Relaxed structures from a DFT study of WCl5 adsorbed on Si(100)-(2×1), with one OH and one H on each dimer, and every OH on the same side of the row

They can include metastable forms and reference structures, such as a clean host or a free molecule. Learned potentials proposed many of the starting structures, and made any amorphous part.

A slab (Cl5H24O4Si56W, net moment 1 μB), relaxed in r2SCAN+rVV10 with the first 32 atoms held:
90
Lattice="10.8715 0 0 0 10.8715 0 0 0 32" pbc="T T F"
H 0.806 0.806 5.006
H 6.239 0.804 5
H 1.912 1.912 5.006
H 7.35 1.914 5
H 3.524 3.524 5.006
H 8.957 3.522 5
H 4.63 4.63 5.006
H 10.068 4.632 5
H 0.804 6.239 5
H 6.242 6.242 5.006
H 7.348 7.348 5.006
H 1.914 7.35 5
H 3.522 8.957 5
H 8.959 8.959 5.006
H 4.632 10.068 5
H 10.066 10.066 5.006
Si 0 0 5.928
Si 5.436 0 5.928
Si 2.718 2.718 5.928
Si 8.154 2.718 5.928
Si 0 5.436 5.928
Si 5.436 5.436 5.928
Si 2.718 8.154 5.928
Si 8.154 8.154 5.928
Si 4.077 1.359 7.287
Si 9.513 1.359 7.287
Si 1.359 4.077 7.287
Si 6.795 4.077 7.287
Si 4.077 6.795 7.287
Si 9.513 6.795 7.287
Si 1.359 9.513 7.287
Si 6.795 9.513 7.287
Si 8.132 0.028 8.643
Si 5.46 2.712 8.645
Si 10.847 2.738 8.646
Si 8.167 5.403 8.641
Si 2.699 5.462 8.648
Si 0.038 8.136 8.64
Si 5.41 8.174 8.644
Si 2.729 10.842 8.644
Si 1.345 1.345 9.925
Si 4.087 4.096 9.937
Si 6.772 6.77 9.918
Si 9.537 9.528 9.907
Si 6.798 1.376 10.076
Si 9.504 4.071 10.08
Si 1.375 6.808 10.086
Si 4.062 9.501 10.08
Si 2.749 2.681 11.205
Si 8.207 8.102 11.161
Si 10.858 0.007 11.286
Si 5.413 5.461 11.31
Si 5.423 0.01 11.437
Si 0.01 5.433 11.447
Si 8.149 2.723 11.504
Si 2.725 8.153 11.526
Si 1.44 3.977 12.63
Si 6.898 9.42 12.551
Si 4.016 1.417 12.732
Si 9.463 6.854 12.706
Si 9.564 1.305 12.799
Si 6.718 4.153 12.762
Si 1.294 9.597 12.761
Si 4.112 6.732 12.865
Si 6.032 7.691 13.877
Si 10.368 8.644 13.94
Si 8.611 10.298 13.886
Si 2.211 0.53 13.96
Si 0.52 2.262 13.954
Si 4.931 3.203 13.964
Si 3.153 4.846 13.975
Si 7.69 5.938 13.955
H 2.578 0.201 15.367
H 5.287 2.808 15.358
H 8.079 5.627 15.358
H 10.672 8.277 15.355
O 5.916 8.504 15.408
O 7.811 10.434 15.37
O 0.123 2.796 15.467
O 2.414 4.977 15.458
H 6.578 9.249 15.482
H 0.709 3.487 15.806
Cl 3.002 8.164 15.928
H 2.971 5.346 16.16
H 8.291 10.696 16.163
Cl 5.16 5.912 16.728
W 4.913 8.212 17.249
Cl 4.756 10.501 17.354
Cl 7.037 8.153 18.132
Cl 3.908 7.874 19.235

A slab (Cl5H24O4Si56W, net moment 1 μB), relaxed in r2SCAN+rVV10 with the first 32 atoms held:
90
Lattice="10.8715 0 0 0 10.8715 0 0 0 32" pbc="T T F"
H 0.806 0.806 5.006
H 6.239 0.804 5
H 1.912 1.912 5.006
H 7.35 1.914 5
H 3.524 3.524 5.006
H 8.957 3.522 5
H 4.63 4.63 5.006
H 10.068 4.632 5
H 0.804 6.239 5
H 6.242 6.242 5.006
H 7.348 7.348 5.006
H 1.914 7.35 5
H 3.522 8.957 5
H 8.959 8.959 5.006
H 4.632 10.068 5
H 10.066 10.066 5.006
Si 0 0 5.928
Si 5.436 0 5.928
Si 2.718 2.718 5.928
Si 8.154 2.718 5.928
Si 0 5.436 5.928
Si 5.436 5.436 5.928
Si 2.718 8.154 5.928
Si 8.154 8.154 5.928
Si 4.077 1.359 7.287
Si 9.513 1.359 7.287
Si 1.359 4.077 7.287
Si 6.795 4.077 7.287
Si 4.077 6.795 7.287
Si 9.513 6.795 7.287
Si 1.359 9.513 7.287
Si 6.795 9.513 7.287
Si 8.129 0.02 8.646
Si 5.449 2.686 8.641
Si 10.853 2.744 8.648
Si 8.191 5.418 8.64
Si 2.692 5.456 8.644
Si 0.012 8.124 8.644
Si 5.414 8.181 8.643
Si 2.742 10.866 8.645
Si 1.369 1.378 9.937
Si 4.054 4.053 9.918
Si 6.818 6.81 9.907
Si 9.498 9.498 9.925
Si 6.786 1.353 10.08
Si 9.528 4.09 10.086
Si 1.344 6.783 10.08
Si 4.08 9.53 10.075
Si 5.489 5.384 11.162
Si 0.03 10.834 11.205
Si 2.695 2.743 11.31
Si 8.14 8.16 11.285
Si 8.163 2.715 11.447
Si 2.705 8.164 11.437
Si 5.431 0.006 11.504
Si 0.007 5.435 11.526
Si 9.593 1.26 12.63
Si 4.18 6.703 12.552
Si 6.745 4.136 12.707
Si 1.297 9.571 12.732
Si 4 1.435 12.762
Si 9.447 6.878 12.76
Si 6.846 9.459 12.798
Si 1.395 4.014 12.865
Si 3.313 4.974 13.877
Si 7.65 5.927 13.94
Si 5.893 7.581 13.887
Si 2.213 0.485 13.964
Si 0.435 2.128 13.975
Si 4.972 3.221 13.955
Si 10.365 8.683 13.96
Si 8.673 10.415 13.953
H 2.569 0.09 15.358
H 5.359 2.909 15.359
H 7.955 5.56 15.355
O 3.196 5.785 15.41
O 5.096 7.72 15.372
H 10.732 8.355 15.366
O 8.275 0.075 15.468
O 10.568 2.259 15.457
H 3.858 6.53 15.486
H 8.862 0.765 15.808
Cl 0.281 5.443 15.928
H 0.252 2.625 16.162
H 5.577 7.985 16.162
Cl 2.441 3.196 16.734
W 2.191 5.495 17.251
Cl 2.033 7.784 17.352
Cl 4.314 5.439 18.138
Cl 1.184 5.161 19.236

A slab (Cl5H24O4Si56W, net moment 1 μB), relaxed in r2SCAN+rVV10 with the first 32 atoms held:
90
Lattice="10.8715 0 0 0 10.8715 0 0 0 32" pbc="T T F"
H 0.806 0.806 5.006
H 6.239 0.804 5
H 1.912 1.912 5.006
H 7.35 1.914 5
H 3.524 3.524 5.006
H 8.957 3.522 5
H 4.63 4.63 5.006
H 10.068 4.632 5
H 0.804 6.239 5
H 6.242 6.242 5.006
H 7.348 7.348 5.006
H 1.914 7.35 5
H 3.522 8.957 5
H 8.959 8.959 5.006
H 4.632 10.068 5
H 10.066 10.066 5.006
Si 0 0 5.928
Si 5.436 0 5.928
Si 2.718 2.718 5.928
Si 8.154 2.718 5.928
Si 0 5.436 5.928
Si 5.436 5.436 5.928
Si 2.718 8.154 5.928
Si 8.154 8.154 5.928
Si 4.077 1.359 7.287
Si 9.513 1.359 7.287
Si 1.359 4.077 7.287
Si 6.795 4.077 7.287
Si 4.077 6.795 7.287
Si 9.513 6.795 7.287
Si 1.359 9.513 7.287
Si 6.795 9.513 7.287
Si 8.133 0.025 8.646
Si 5.464 2.696 8.643
Si 10.846 2.74 8.64
Si 8.173 5.411 8.645
Si 2.696 5.461 8.643
Si 0.019 8.14 8.647
Si 5.415 8.172 8.642
Si 2.738 10.848 8.644
Si 1.343 1.349 9.917
Si 4.084 4.08 9.916
Si 6.795 6.793 9.926
Si 9.512 9.522 9.933
Si 6.802 1.365 10.086
Si 9.506 4.067 10.077
Si 1.36 6.802 10.076
Si 4.083 9.511 10.073
Si 2.722 2.706 11.209
Si 8.159 8.148 11.241
Si 10.865 0.007 11.271
Si 5.438 5.43 11.256
Si 8.172 2.701 11.503
Si 10.865 5.433 11.454
Si 2.727 8.158 11.473
Si 5.455 10.858 11.469
Si 3.989 1.392 12.692
Si 1.42 3.991 12.671
Si 6.765 4.162 12.745
Si 4.151 6.736 12.734
Si 9.449 6.854 12.714
Si 6.881 9.442 12.733
Si 1.306 9.585 12.726
Si 9.583 1.28 12.798
Si 4.876 3.259 13.794
Si 3.149 4.961 13.924
Si 10.41 8.618 13.93
Si 2.215 0.504 13.96
Si 0.518 2.243 13.974
Si 7.657 5.972 13.966
Si 5.927 7.671 13.967
Si 8.695 10.299 13.995
H 5.242 2.652 15.177
H 2.624 0.111 15.338
H 10.776 8.238 15.325
O 2.556 5.292 15.432
H 8.068 5.619 15.355
O 0.085 2.757 15.487
O 5.376 8.078 15.472
O 8.394 10.46 15.606
H 7.638 0.108 15.913
H 0.648 3.439 15.871
H 5.906 8.688 15.995
H 3.2 5.593 16.087
Cl 7.679 2.812 16.166
Cl 5.616 0.397 16.898
Cl 5.477 5.081 17.012
Cl 3.326 2.626 17.063
W 5.592 2.756 17.054
Cl 6.084 2.697 19.252
